Relaxed structures from a DFT study of one Sn atom on free-standing monolayer 1T-PtSe2 with two Se vacancies, one in each face and as close as they can be

They can include metastable forms and reference structures, such as a clean host or a free molecule. Learned potentials proposed many of the starting structures, and made any amorphous part.

A slab (Pt16Se30Sn), relaxed in r2SCAN+rVV10:
47
Lattice="14.737 0 0 -7.3685 12.7626 0 0 0 17" pbc="T T F"
Se -0.921 5.841 6.849
Se -2.772 9.048 6.849
Se 0.846 2.61 6.909
Se 8.288 2.648 6.937
Se 11.925 2.626 6.854
Se 4.634 2.678 6.919
Se 10.117 5.844 6.897
Se 2.779 5.856 6.899
Se 6.435 5.858 6.937
Se 8.234 9.018 6.855
Se 0.944 9.056 6.862
Se 4.657 9.121 6.942
Se -4.688 12.194 6.91
Se -0.91 12.245 6.899
Se 2.857 12.239 6.942
Pt 2.694 1.558 8.154
Pt 0.91 4.784 8.19
Pt 8.287 4.787 8.244
Pt 11.983 4.757 8.186
Pt -0.919 7.98 8.165
Pt 2.785 8.005 8.209
Pt 10.109 8.002 8.186
Pt -2.772 11.163 8.19
Pt 0.955 11.175 8.209
Pt 6.427 1.595 8.252
Pt 10.157 1.59 8.266
Pt 4.592 4.772 8.252
Pt 6.453 8.005 8.266
Pt 4.658 11.2 8.334
Pt -0.849 1.602 8.376
Pt -6.407 11.23 8.377
Se 4.53 0.509 9.537
Se 2.703 3.672 9.537
Se -2.754 6.921 9.499
Se 0.911 6.933 9.514
Se -0.911 10.089 9.514
Se 8.288 0.522 9.569
Se 12.02 0.549 9.614
Se 6.442 3.722 9.588
Se 10.149 3.732 9.556
Se -0.913 3.801 9.563
Se 4.594 6.921 9.569
Se 8.304 6.928 9.556
Se -4.535 10.075 9.563
Se 2.738 10.092 9.556
Se 6.483 10.139 9.615
Sn 0.791 0.46 10.151

A slab (Pt16Se30Sn), relaxed in r2SCAN+rVV10:
47
Lattice="14.737 0 0 -7.3685 12.7626 0 0 0 17" pbc="T T F"
Se 0.884 2.649 6.933
Se 11.914 2.706 6.937
Se 4.768 2.798 6.871
Se -4.508 12.276 6.872
Se -0.924 12.289 6.919
Se 8.309 2.739 6.991
Se -0.929 5.863 6.978
Se 2.765 5.873 7.003
Se 0.928 9.048 6.953
Se 2.858 12.277 6.984
Se 10.102 5.927 7.075
Se 6.472 5.957 7.1
Se -2.793 9.036 7.051
Se 4.66 9.09 7.13
Se 8.244 9.215 7.453
Pt 2.816 1.641 8.216
Pt 0.932 11.202 8.246
Pt 6.462 1.645 8.281
Pt 10.137 1.639 8.314
Pt 13.767 1.571 8.257
Pt -2.757 4.791 8.316
Pt 0.908 4.767 8.284
Pt 4.597 4.803 8.336
Pt -0.907 7.982 8.313
Pt 2.748 7.998 8.342
Pt -2.728 11.202 8.306
Pt 8.292 4.83 8.393
Pt -4.559 8.001 8.499
Pt 4.534 11.206 8.47
Pt 6.386 7.996 8.572
Sn -6.533 12.564 8.569
Se 8.286 0.544 9.608
Se 4.599 0.594 9.582
Se -0.91 3.748 9.639
Se 2.733 3.669 9.594
Se 0.908 6.905 9.644
Se -0.873 10.139 9.603
Se 12 0.599 9.651
Se 6.437 3.732 9.668
Se 10.146 3.738 9.669
Se -2.685 6.879 9.689
Se 4.499 6.864 9.741
Se 2.644 10.103 9.659
Se 8.303 6.897 9.838
Pt 8.246 10.375 9.789
Se -4.153 10.019 9.976
Se 5.924 9.969 10.129

A slab (Pt16Se30Sn), relaxed in r2SCAN+rVV10:
47
Lattice="14.737 0 0 -7.3685 12.7626 0 0 0 17" pbc="T T F"
Se 1.462 2.805 6.87
Se 11.538 2.754 7.023
Pt -0.86 2.395 7.21
Se -0.917 5.875 7.162
Se 4.741 2.669 7.341
Se 2.887 5.908 7.259
Se 10.071 5.894 7.311
Se -2.76 9.034 7.331
Se 0.949 9.041 7.332
Se -4.613 12.173 7.348
Se 8.259 2.634 7.398
Se 6.479 5.867 7.356
Se 8.296 9.024 7.362
Se 4.653 9.103 7.407
Se -0.9 12.228 7.392
Se 2.788 12.179 7.419
Sn 13.92 0.207 8.43
Pt 1 4.777 8.428
Pt 2.851 1.566 8.529
Pt 11.945 4.772 8.501
Pt -0.906 7.943 8.607
Pt 10.114 1.571 8.694
Pt 4.638 4.774 8.658
Pt 8.293 4.791 8.687
Pt -4.593 7.981 8.684
Pt 2.789 7.969 8.665
Pt 6.478 8.004 8.717
Pt -2.751 11.134 8.686
Pt 0.924 11.127 8.719
Pt -6.381 11.2 8.743
Pt 6.454 1.57 8.754
Pt 4.571 11.131 8.785
Se -0.858 3.557 9.546
Se 2.726 3.681 9.87
Se 10.18 3.736 9.949
Se -2.716 6.845 9.925
Se 0.914 6.816 9.9
Se 4.527 0.496 10.016
Se 6.457 3.724 10.048
Se 4.621 6.899 9.997
Se 8.315 6.91 10.023
Se -0.923 10.033 10.009
Se 8.31 0.484 10.081
Se 11.894 0.497 10.128
Se 2.619 9.974 10.13
Se -4.528 10.066 10.063
Se 6.503 10.123 10.067

A slab (Pt16Se30Sn), relaxed in r2SCAN+rVV10:
47
Lattice="14.737 0 0 -7.3685 12.7626 0 0 0 17" pbc="T T F"
Se 0.981 2.773 7.063
Se 11.858 2.774 7.072
Se 8.319 8.903 7.072
Se -4.489 12.245 7.063
Se 4.633 2.688 7.163
Se 8.267 2.687 7.177
Se 6.449 5.834 7.177
Se -0.913 5.884 7.195
Se 2.779 5.873 7.177
Se 10.122 5.856 7.182
Se 4.569 9.012 7.155
Se -2.741 9.05 7.194
Se 0.922 9.054 7.223
Se 2.71 12.234 7.155
Se -0.904 12.252 7.177
Sn 6.502 12.274 7.217
Pt -0.908 1.809 8.262
Pt -6.267 11.09 8.264
Pt 2.732 1.591 8.386
Pt 4.556 11.151 8.404
Pt 6.423 1.61 8.512
Pt 10.136 1.619 8.46
Pt -2.752 4.802 8.516
Pt 0.941 4.829 8.502
Pt 4.595 4.777 8.512
Pt 8.288 4.797 8.519
Pt -4.597 7.998 8.514
Pt -0.916 7.993 8.544
Pt 2.761 7.984 8.533
Pt 6.458 7.987 8.459
Pt -2.727 11.183 8.502
Pt 0.915 11.181 8.533
Se 12.098 0.585 9.653
Se 6.544 10.202 9.655
Se 4.529 0.552 9.796
Se 8.298 0.563 9.823
Se 2.73 3.666 9.797
Se 6.442 3.732 9.849
Se 10.141 3.725 9.83
Se 4.626 6.924 9.823
Se 8.285 6.939 9.829
Se -0.877 3.777 9.86
Se -2.767 6.925 9.851
Se 0.928 6.923 9.868
Se -4.545 10.132 9.861
Se -0.92 10.125 9.868
Se 2.678 10.068 9.937
